Relaxed structures: RbSrSb

In RbSrSb, one Sb atom in 8 was replaced by Si or Bi. All runs used one cell of 24 atoms, in which the atoms and the lattice relaxed.

RbSrSb (P4/nmm), relaxed in N12 (VASP):
{"group": "P4/nmm", "origin": 2, "cell": {"a": 5.608, "c": 8.594}, "sites": [["Rb", "2c", 0.25, 0.25, 0.368], ["Sb", "2c", 0.25, 0.25, 0.7961], ["Sr", "2a", 0.25, 0.75, 0]]}

Si substituting for Sb in RbSrSb (P4/nmm), 1 in 8, spin-polarized, relaxed in HSE06 (VASP):
{"group": "I4mm", "cell": {"a": 11.37, "c": 16.99}, "sites": [["Rb", "2a", 0, 0, 0.1988], ["Rb", "2a", 0, 0, 0.6844], ["Rb", "4b", 0, 0.5, 0.1845], ["Rb", "8c", 0.243, 0.243, 0.8139], ["Sb", "2a", 0, 0, 0.9], ["Sb", "4b", 0, 0.5, 0.3984], ["Sb", "8c", 0.2484, 0.2484, 0.5998], ["Si", "2a", 0, 0, 0.4081], ["Sr", "8d", 0, 0.2489, 0.4953], ["Sr", "8d", 0, 0.2503, 0.0017]]}

Si substituting for Sb in RbSrSb (P4/nmm), 1 in 8, spin-polarized, relaxed in PBEsol (VASP):
{"group": "I4mm", "cell": {"a": 11.151, "c": 16.991}, "sites": [["Rb", "2a", 0, 0, 0.1955], ["Rb", "2a", 0, 0, 0.6825], ["Rb", "4b", 0, 0.5, 0.1843], ["Rb", "8c", 0.2439, 0.2439, 0.8135], ["Sb", "2a", 0, 0, 0.8974], ["Sb", "4b", 0, 0.5, 0.3973], ["Sb", "8c", 0.249, 0.249, 0.602], ["Si", "2a", 0, 0, 0.4061], ["Sr", "8d", 0, 0.2458, 0.4971], ["Sr", "8d", 0, 0.2502, 0.0012]]}

Si substituting for Sb in RbSrSb (P4/nmm), 1 in 8, spin-polarized, relaxed in r2SCAN (VASP):
{"group": "I4mm", "cell": {"a": 11.366, "c": 17.045}, "sites": [["Rb", "2a", 0, 0, 0.1987], ["Rb", "2a", 0, 0, 0.6843], ["Rb", "4b", 0, 0.5, 0.1842], ["Rb", "8c", 0.2434, 0.2434, 0.8142], ["Sb", "2a", 0, 0, 0.8998], ["Sb", "4b", 0, 0.5, 0.3981], ["Sb", "8c", 0.2484, 0.2484, 0.6002], ["Si", "2a", 0, 0, 0.4073], ["Sr", "8d", 0, 0.2487, 0.4952], ["Sr", "8d", 0, 0.2503, 0.0017]]}

Si substituting for Sb in RbSrSb (P4/nmm), 1 in 8, spin-polarized, relaxed in N12 (VASP):
{"group": "I4mm", "cell": {"a": 11.157, "c": 17.167}, "sites": [["Rb", "2a", 0, 0, 0.1947], ["Rb", "2a", 0, 0, 0.6804], ["Rb", "4b", 0, 0.5, 0.1822], ["Rb", "8c", 0.2452, 0.2452, 0.8152], ["Sb", "2a", 0, 0, 0.8966], ["Sb", "4b", 0, 0.5, 0.3968], ["Sb", "8c", 0.2496, 0.2496, 0.6023], ["Si", "2a", 0, 0, 0.4076], ["Sr", "8d", 0, 0.2451, 0.4975], ["Sr", "8d", 0, 0.25, 0.0006]]}

Bi substituting for Sb in RbSrSb (P4/nmm), 1 in 8, relaxed in HSE06 (VASP):
{"group": "I4mm", "cell": {"a": 11.372, "c": 17.192}, "sites": [["Bi", "2a", 0, 0, 0.3963], ["Rb", "2a", 0, 0, 0.1829], ["Rb", "2a", 0, 0, 0.6872], ["Rb", "4b", 0, 0.5, 0.1873], ["Rb", "8c", 0.2494, 0.2494, 0.3134], ["Sb", "2a", 0, 0, 0.9001], ["Sb", "4b", 0, 0.5, 0.4003], ["Sb", "8c", 0.2496, 0.2496, 0.1003], ["Sr", "8d", 0, 0.25, 0.9998], ["Sr", "8d", 0, 0.2512, 0.5011]]}

Bi substituting for Sb in RbSrSb (P4/nmm), 1 in 8, relaxed in PBEsol (VASP):
{"group": "I4mm", "cell": {"a": 11.212, "c": 17.057}, "sites": [["Bi", "2a", 0, 0, 0.395], ["Rb", "2a", 0, 0, 0.1824], ["Rb", "2a", 0, 0, 0.6864], ["Rb", "4b", 0, 0.5, 0.1867], ["Rb", "8c", 0.2497, 0.2497, 0.314], ["Sb", "2a", 0, 0, 0.8985], ["Sb", "4b", 0, 0.5, 0.3988], ["Sb", "8c", 0.2496, 0.2496, 0.1018], ["Sr", "8d", 0, 0.25, 0.9998], ["Sr", "8d", 0, 0.2512, 0.5011]]}

Bi substituting for Sb in RbSrSb (P4/nmm), 1 in 8, relaxed in r2SCAN (VASP):
{"group": "I4mm", "cell": {"a": 11.367, "c": 17.25}, "sites": [["Bi", "2a", 0, 0, 0.3962], ["Rb", "2a", 0, 0, 0.183], ["Rb", "2a", 0, 0, 0.6868], ["Rb", "4b", 0, 0.5, 0.187], ["Rb", "8c", 0.2498, 0.2498, 0.3137], ["Sb", "2a", 0, 0, 0.8997], ["Sb", "4b", 0, 0.5, 0.3999], ["Sb", "8c", 0.2497, 0.2497, 0.1006], ["Sr", "8d", 0, 0.25, 0.9998], ["Sr", "8d", 0, 0.2511, 0.501]]}

Bi substituting for Sb in RbSrSb (P4/nmm), 1 in 8, relaxed in N12 (VASP):
{"group": "I4mm", "cell": {"a": 11.238, "c": 17.245}, "sites": [["Bi", "2a", 0, 0, 0.3928], ["Rb", "2a", 0, 0, 0.1791], ["Rb", "2a", 0, 0, 0.6842], ["Rb", "4b", 0, 0.5, 0.1853], ["Rb", "8c", 0.2498, 0.2498, 0.316], ["Sb", "2a", 0, 0, 0.8986], ["Sb", "4b", 0, 0.5, 0.3989], ["Sb", "8c", 0.2496, 0.2496, 0.1019], ["Sr", "8d", 0, 0.2501, 0.9998], ["Sr", "8d", 0, 0.2515, 0.5014]]}
